Relaxed point defects in Nb3Os (P4/mmm)

Each is one defect in a periodic cell, named by the atoms that it adds and removes. Nearby atoms may have rearranged, and its site needn't be the most stable one. Unless it was free, the lattice is the bulk crystal's, which may come from another functional.

One interstitial O atom (Nb12OOs4), relaxed in r2SCAN with the lattice free:
17
Lattice="-4.5747 -4.5747 0 -9.1494 0 0 22.8734 0.0001 -6.6279" pbc="T T T"
Nb 13.763 -4.541 -6.578
Nb 6.897 -4.541 -4.977
O 9.188 -4.541 -4.977
Nb 11.48 -4.541 -4.977
Nb 13.763 -2.257 -4.977
Nb 9.188 -2.249 -4.977
Nb 4.614 -4.541 -3.376
Os 2.326 -2.253 -3.31
Os 6.901 -2.253 -3.31
Nb 0.039 -4.541 -3.014
Nb -6.823 -4.541 -1.663
Nb -2.248 -4.541 -1.663
Nb -4.536 -2.253 -1.663
Nb 0.039 -2.253 -1.663
Nb -4.536 -4.541 -0.312
Os -6.823 -2.253 -0.016
Os -2.248 -2.253 -0.016
